Relaxed structures from a DFT study of Ge on Si's site next to interstitial C in Si (Fd-3m)

They can include metastable forms, forms that only their symmetry keeps from distorting, and reference structures, such as a clean host or a free molecule. Many lattices were held, and may come from another functional. Learned potentials proposed many of the starting structures, and made any amorphous part.

A supercell with the defect (1 C, 1 Ge and 215 Si atoms, charge +1, net moment 1 μB), relaxed in r2SCAN:
217
Lattice="16.3327 0 0 0 0 16.3327 0 -16.3327 0" pbc="T T T"
Si 0.672 -15.66 0.698
Si 6.139 -15.655 0.692
Si 11.546 -15.658 0.686
Si 3.408 -12.924 0.694
Si 8.871 -12.923 0.685
Si 14.277 -12.928 0.692
Si 0.677 -10.195 0.689
Si 6.14 -10.19 0.691
Si 11.569 -10.205 0.676
Si 3.407 -7.465 0.684
Si 8.848 -7.484 0.681
Si 14.288 -7.485 0.676
Si 0.674 -4.788 0.688
Si 6.127 -4.764 0.677
Si 11.566 -4.767 0.683
Si 3.404 -2.055 0.694
Si 14.272 -2.059 0.696
Si 8.847 -2.044 0.677
Si 4.774 -14.29 2.04
Si 10.208 -14.29 2.048
Si 15.642 -14.289 2.043
Si 2.041 -11.558 2.039
Si 7.507 -11.559 2.034
Si 12.92 -11.563 2.046
Si 4.773 -8.824 2.035
Si 10.211 -8.845 2.04
Si 15.647 -8.837 2.044
Si 2.042 -6.126 2.047
Si 7.487 -6.122 2.04
Si 12.929 -6.126 2.041
Si 4.769 -3.413 2.048
Si 10.206 -3.404 2.042
Si 15.643 -3.424 2.038
Si 2.042 -0.689 2.044
Si 7.495 -0.686 2.046
Si 12.907 -0.689 2.038
Si 3.407 -15.654 3.391
Si 8.856 -15.656 3.402
Si 14.267 -15.656 3.383
Si 0.675 -12.923 3.391
Si 6.144 -12.923 3.382
Si 11.557 -12.926 3.402
Si 3.408 -10.186 3.38
Si 8.855 -10.203 3.409
Si 14.283 -10.199 3.398
Si 0.676 -7.476 3.401
Si 6.129 -7.477 3.409
Si 11.568 -7.486 3.403
Si 3.405 -4.775 3.403
Si 8.845 -4.763 3.404
Si 14.285 -4.773 3.412
Si 0.674 -2.062 3.384
Si 6.132 -2.049 3.4
Si 11.56 -2.047 3.412
Si 2.042 -14.287 4.735
Si 7.504 -14.281 4.744
Si 12.908 -14.297 4.744
Si 15.647 -11.561 4.746
Si 4.787 -11.541 4.715
Si 2.051 -8.826 4.742
Si 2.034 -3.421 4.746
Si 4.768 -0.684 4.747
Si 15.623 -0.704 4.714
Si 10.21 -11.565 4.774
Si 7.492 -8.84 4.765
Si 12.928 -8.844 4.767
Si 4.766 -6.123 4.773
Si 10.208 -6.123 4.763
Si 15.649 -6.128 4.775
Si 7.486 -3.404 4.768
Si 12.923 -3.408 4.769
Si 10.205 -0.683 4.774
Si 0.65 -15.674 6.043
Si 3.425 -12.899 6.05
Si 6.153 -15.657 6.084
Si 11.567 -15.653 6.13
Si 8.847 -12.93 6.13
Si 14.257 -12.92 6.08
Si 0.672 -10.173 6.081
Si 6.128 -10.204 6.118
Si 11.575 -10.205 6.134
Si 3.402 -7.485 6.13
Si 8.85 -7.481 6.129
Si 14.287 -7.492 6.135
Si 0.679 -4.765 6.13
Si 6.125 -4.759 6.133
Si 11.564 -4.768 6.131
Si 3.409 -2.07 6.084
Si 8.842 -2.044 6.133
Si 14.287 -2.045 6.121
Si 15.598 -14.327 7.382
Si 4.817 -14.241 7.384
Si 2.077 -11.511 7.387
Si 1.993 -0.729 7.38
Si 10.208 -14.291 7.49
Si 7.485 -11.563 7.485
Si 12.939 -11.574 7.488
Si 15.659 -8.855 7.488
Si 4.768 -8.849 7.486
Si 10.212 -8.844 7.488
Si 2.041 -6.125 7.491
Si 7.486 -6.121 7.488
Si 12.929 -6.127 7.49
Si 4.756 -3.395 7.485
Si 10.205 -3.403 7.49
Si 15.648 -3.401 7.488
Si 7.48 -0.671 7.484
Si 12.932 -0.684 7.487
Si 3.265 -15.515 8.579
Si 0.773 -13.025 8.606
Si 8.843 -15.651 8.85
Si 14.294 -15.642 8.839
Si 6.125 -12.935 8.843
Si 11.573 -12.931 8.848
Si 3.394 -10.209 8.842
Si 8.849 -10.206 8.847
Si 0.68 -7.49 8.85
Si 6.126 -7.485 8.848
Si 3.401 -4.76 8.849
Si 0.688 -2.04 8.842
Si 6.068 -1.984 8.839
Si 11.567 -2.043 8.85
Si 14.362 -10.278 8.854
Si 11.586 -7.503 8.853
Si 14.289 -4.766 8.85
Si 8.831 -4.749 8.853
C 2.025 -14.272 9.145
Si 7.49 -14.281 10.209
Si 12.933 -14.294 10.208
Si 15.781 -11.697 10.18
Si 4.761 -11.571 10.198
Si 10.214 -11.565 10.205
Si 12.971 -8.885 10.2
Si 2.045 -8.849 10.209
Si 7.488 -8.845 10.208
Si 4.764 -6.121 10.206
Si 10.21 -6.125 10.205
Si 15.65 -6.13 10.209
Si 2.032 -3.405 10.21
Si 7.449 -3.365 10.201
Si 12.928 -3.404 10.21
Si 10.205 -0.68 10.208
Si 15.652 -0.679 10.197
Ge 4.617 -0.535 10.186
Si 2.061 -14.314 10.911
Si 11.569 -15.654 11.568
Si 6.119 -15.609 11.584
Si 14.319 -12.952 11.56
Si 8.853 -12.924 11.567
Si 0.703 -10.237 11.56
Si 6.124 -10.209 11.57
Si 11.583 -10.213 11.564
Si 3.404 -7.484 11.567
Si 8.849 -7.485 11.569
Si 14.297 -7.5 11.567
Si 0.674 -4.768 11.57
Si 6.118 -4.753 11.565
Si 11.567 -4.767 11.571
Si 3.361 -2.037 11.585
Si 8.836 -2.036 11.567
Si 14.291 -2.042 11.572
Si 0.556 -15.788 11.797
Si 3.537 -12.811 11.8
Si 10.21 -14.29 12.926
Si 7.493 -11.566 12.931
Si 12.951 -11.576 12.916
Si 15.662 -8.868 12.917
Si 4.766 -8.841 12.93
Si 10.219 -8.846 12.923
Si 2.043 -6.124 12.926
Si 7.487 -6.116 12.923
Si 12.931 -6.134 12.925
Si 4.758 -3.389 12.924
Si 10.2 -3.403 12.925
Si 15.649 -3.409 12.934
Si 7.474 -0.672 12.923
Si 12.924 -0.683 12.933
Si 15.59 -14.276 13.034
Si 2.027 -11.51 13.034
Si 4.836 -14.301 13.052
Si 2.051 -0.753 13.05
Si 3.409 -15.661 14.347
Si 14.246 -15.674 14.349
Si 8.845 -15.65 14.284
Si 0.675 -12.927 14.344
Si 11.577 -12.931 14.28
Si 3.423 -10.165 14.345
Si 8.855 -10.202 14.285
Si 14.294 -10.211 14.288
Si 0.683 -7.493 14.28
Si 6.13 -7.48 14.285
Si 11.569 -7.486 14.291
Si 3.401 -4.76 14.286
Si 8.846 -4.764 14.291
Si 14.285 -4.771 14.289
Si 6.123 -2.039 14.289
Si 11.563 -2.047 14.289
Si 6.176 -12.904 14.358
Si 0.653 -2.092 14.359
Si 10.219 -11.565 15.64
Si 7.493 -8.84 15.645
Si 12.932 -8.847 15.648
Si 4.767 -6.118 15.643
Si 15.651 -6.135 15.641
Si 7.486 -3.401 15.648
Si 12.923 -3.41 15.649
Si 10.201 -0.682 15.644
Si 2.04 -14.294 15.686
Si 7.518 -14.295 15.681
Si 12.902 -14.286 15.678
Si 4.776 -11.554 15.683
Si 15.638 -11.556 15.677
Si 2.038 -8.82 15.676
Si 10.208 -6.125 15.652
Si 2.046 -3.433 15.683
Si 4.778 -0.696 15.68
Si 15.635 -0.694 15.686

A supercell with the defect (1 C, 1 Ge and 63 Si atoms, charge +1, net moment 1 μB), relaxed in r2SCAN:
65
Lattice="10.8884 0 0 0 0 10.8885 0 -10.8885 0" pbc="T T T"
Si 2.056 -3.421 0.015
Si 0.695 -10.24 0.663
Si 6.127 -10.204 0.671
Si 3.368 -7.481 0.686
Si 8.841 -7.491 0.676
Si 6.115 -4.722 0.682
Si 8.873 -2.05 0.662
Si 0.549 -4.9 0.89
Si 3.534 -1.921 0.899
Si 10.208 -8.874 2.012
Si 4.768 -8.825 2.018
Si 7.462 -6.123 2.015
Si 7.51 -0.676 2.013
Si 2.052 -6.191 2.138
Si 4.832 -3.41 2.144
Si 10.147 -3.383 2.125
Si 2.026 -0.623 2.128
Si 3.422 -10.159 3.418
Si 8.843 -10.206 3.394
Si 0.648 -7.543 3.425
Si 6.123 -7.484 3.395
Si 3.407 -4.771 3.439
Si 8.791 -4.788 3.418
Si 0.67 -2.035 3.438
Si 6.176 -2.012 3.427
Si 10.17 -6.157 4.736
Si 4.799 -0.637 4.74
Si 2.044 -8.848 4.772
Si 7.485 -8.843 4.756
Si 4.774 -6.137 4.774
Si 2.041 -3.399 4.769
Si 7.483 -3.397 4.773
Si 10.191 -0.666 4.772
Si 0.662 -10.184 6.115
Si 6.135 -10.19 6.14
Si 3.408 -7.51 6.115
Si 8.833 -7.497 6.137
Si 0.641 -4.792 6.059
Si 6.143 -4.777 6.117
Si 3.431 -2.004 6.063
Si 8.816 -2.031 6.114
Si 1.991 -6.168 7.395
Si 10.157 -3.439 7.399
Si 4.817 -3.347 7.399
Si 2.083 -0.624 7.403
Si 4.767 -8.841 7.495
Si 10.204 -8.845 7.496
Si 7.486 -6.125 7.493
Si 7.489 -0.67 7.495
Si 3.265 -4.629 8.582
Si 0.769 -2.139 8.609
Si 3.395 -10.203 8.849
Si 0.685 -7.486 8.847
Si 6.092 -7.449 8.848
Si 8.843 -4.754 8.846
Si 6.127 -2.041 8.848
Si 8.894 -10.252 8.862
C 2.029 -3.379 9.137
Si 2.037 -8.848 10.208
Si 7.489 -8.846 10.194
Si 10.201 -6.127 10.193
Ge 4.629 -5.991 10.174
Si 7.491 -3.394 10.205
Si 10.323 -0.794 10.171
Si 4.763 -0.677 10.195

A supercell with the defect (1 C, 1 Ge and 63 Si atoms, charge +1, net moment 1 μB), relaxed in HSE06:
65
Lattice="10.8884 0 0 0 0 10.8885 0 -10.8885 0" pbc="T T T"
Si 2.057 -3.419 0.023
Si 0.695 -10.24 0.663
Si 6.128 -10.203 0.671
Si 3.367 -7.482 0.688
Si 8.841 -7.491 0.675
Si 6.116 -4.721 0.683
Si 8.874 -2.05 0.662
Si 0.545 -4.905 0.892
Si 3.541 -1.914 0.903
Si 10.207 -8.873 2.011
Si 4.768 -8.826 2.018
Si 7.463 -6.123 2.015
Si 7.51 -0.675 2.013
Si 2.051 -6.191 2.138
Si 4.833 -3.41 2.145
Si 10.146 -3.384 2.125
Si 2.026 -0.621 2.128
Si 3.422 -10.159 3.419
Si 8.843 -10.206 3.393
Si 0.648 -7.544 3.425
Si 6.124 -7.485 3.395
Si 3.406 -4.771 3.439
Si 8.791 -4.787 3.419
Si 0.671 -2.037 3.438
Si 6.177 -2.012 3.429
Si 10.17 -6.157 4.735
Si 4.798 -0.638 4.74
Si 2.044 -8.848 4.772
Si 7.486 -8.843 4.756
Si 4.774 -6.137 4.772
Si 2.042 -3.399 4.77
Si 7.484 -3.397 4.773
Si 10.193 -0.667 4.77
Si 0.663 -10.185 6.114
Si 6.135 -10.191 6.139
Si 3.408 -7.51 6.115
Si 8.833 -7.497 6.137
Si 0.641 -4.793 6.059
Si 6.142 -4.776 6.116
Si 3.431 -2.004 6.064
Si 8.817 -2.031 6.113
Si 1.99 -6.168 7.394
Si 10.157 -3.44 7.398
Si 4.816 -3.347 7.399
Si 2.082 -0.624 7.403
Si 4.767 -8.841 7.494
Si 10.204 -8.846 7.495
Si 7.485 -6.125 7.491
Si 7.49 -0.67 7.494
Si 3.262 -4.628 8.581
Si 0.768 -2.139 8.608
Si 3.394 -10.203 8.848
Si 0.685 -7.488 8.846
Si 6.091 -7.449 8.847
Si 8.841 -4.755 8.844
Si 6.128 -2.042 8.847
Si 8.893 -10.253 8.862
C 2.027 -3.378 9.147
Si 2.036 -8.848 10.208
Si 7.489 -8.846 10.193
Si 10.2 -6.129 10.19
Ge 4.628 -5.989 10.175
Si 7.492 -3.393 10.205
Si 10.324 -0.794 10.171
Si 4.766 -0.675 10.192

A supercell with the defect (1 C, 1 Ge and 63 Si atoms, charge +1, net moment 1 μB), relaxed in PBEsol:
65
Lattice="10.8884 0 0 0 0 10.8885 0 -10.8885 0" pbc="T T T"
Si 2.056 -3.427 0.02
Si 0.696 -10.243 0.662
Si 6.125 -10.206 0.669
Si 3.37 -7.48 0.684
Si 8.839 -7.492 0.677
Si 6.112 -4.721 0.68
Si 8.874 -2.049 0.659
Si 0.539 -4.911 0.895
Si 3.542 -1.916 0.904
Si 10.208 -8.876 2.01
Si 4.769 -8.825 2.015
Si 7.459 -6.123 2.013
Si 7.51 -0.676 2.01
Si 2.055 -6.194 2.14
Si 4.835 -3.411 2.148
Si 10.144 -3.379 2.127
Si 2.024 -0.622 2.13
Si 3.424 -10.158 3.416
Si 8.842 -10.206 3.393
Si 0.645 -7.546 3.425
Si 6.124 -7.485 3.395
Si 3.406 -4.769 3.438
Si 8.789 -4.789 3.417
Si 0.672 -2.037 3.439
Si 6.179 -2.009 3.429
Si 10.169 -6.157 4.735
Si 4.8 -0.634 4.74
Si 2.046 -8.849 4.772
Si 7.486 -8.843 4.756
Si 4.772 -6.139 4.772
Si 2.042 -3.399 4.771
Si 7.483 -3.395 4.773
Si 10.19 -0.667 4.77
Si 0.658 -10.183 6.114
Si 6.137 -10.188 6.143
Si 3.41 -7.512 6.117
Si 8.834 -7.497 6.139
Si 0.642 -4.791 6.06
Si 6.145 -4.782 6.114
Si 3.432 -2.004 6.063
Si 8.815 -2.029 6.115
Si 1.988 -6.171 7.395
Si 10.155 -3.439 7.399
Si 4.823 -3.346 7.396
Si 2.084 -0.62 7.401
Si 4.77 -8.839 7.499
Si 10.204 -8.845 7.498
Si 7.486 -6.126 7.494
Si 7.491 -0.667 7.497
Si 3.26 -4.621 8.58
Si 0.774 -2.142 8.61
Si 3.394 -10.201 8.849
Si 0.687 -7.487 8.849
Si 8.842 -4.752 8.845
Si 6.129 -2.042 8.847
Si 8.898 -10.254 8.867
Si 6.089 -7.443 8.855
C 2.029 -3.378 9.131
Si 2.037 -8.848 10.21
Si 7.488 -8.846 10.193
Si 10.196 -6.131 10.19
Ge 4.619 -5.98 10.171
Si 7.49 -3.393 10.205
Si 10.33 -0.8 10.168
Si 4.762 -0.678 10.19

A supercell with the defect (1 C, 1 Ge and 63 Si atoms, charge +1, net moment 1 μB), relaxed in RPBE:
65
Lattice="10.8884 0 0 0 0 10.8885 0 -10.8885 0" pbc="T T T"
Si 2.062 -3.429 0.026
Si 0.695 -10.242 0.661
Si 6.126 -10.205 0.668
Si 3.366 -7.485 0.688
Si 8.841 -7.492 0.675
Si 6.118 -4.719 0.684
Si 8.875 -2.048 0.659
Si 0.542 -4.91 0.895
Si 3.544 -1.915 0.904
Si 10.208 -8.875 2.01
Si 4.769 -8.827 2.016
Si 7.462 -6.125 2.014
Si 7.51 -0.675 2.01
Si 2.054 -6.194 2.141
Si 4.835 -3.411 2.149
Si 10.146 -3.38 2.125
Si 2.024 -0.624 2.127
Si 3.423 -10.159 3.416
Si 8.842 -10.205 3.392
Si 0.645 -7.545 3.426
Si 6.124 -7.486 3.394
Si 3.406 -4.77 3.439
Si 8.791 -4.789 3.417
Si 0.672 -2.036 3.438
Si 6.179 -2.009 3.429
Si 10.169 -6.158 4.736
Si 4.799 -0.635 4.74
Si 2.046 -8.849 4.772
Si 7.486 -8.843 4.756
Si 4.773 -6.138 4.772
Si 2.042 -3.4 4.771
Si 7.484 -3.396 4.773
Si 10.19 -0.666 4.769
Si 0.659 -10.183 6.113
Si 6.136 -10.189 6.141
Si 3.41 -7.512 6.116
Si 8.834 -7.497 6.138
Si 0.642 -4.791 6.06
Si 6.145 -4.781 6.114
Si 3.431 -2.003 6.063
Si 8.815 -2.029 6.114
Si 1.989 -6.171 7.394
Si 10.155 -3.439 7.398
Si 4.821 -3.346 7.396
Si 2.082 -0.621 7.401
Si 4.769 -8.841 7.498
Si 10.203 -8.845 7.498
Si 7.487 -6.126 7.494
Si 7.491 -0.668 7.497
Si 3.26 -4.623 8.579
Si 0.764 -2.133 8.611
Si 3.393 -10.202 8.848
Si 0.686 -7.487 8.848
Si 8.842 -4.753 8.845
Si 6.129 -2.042 8.847
Si 8.896 -10.253 8.866
Si 6.093 -7.448 8.851
C 2.024 -3.374 9.136
Si 2.035 -8.85 10.209
Si 7.489 -8.847 10.192
Si 10.199 -6.129 10.19
Ge 4.621 -5.983 10.174
Si 7.491 -3.393 10.205
Si 10.325 -0.795 10.169
Si 4.763 -0.678 10.19
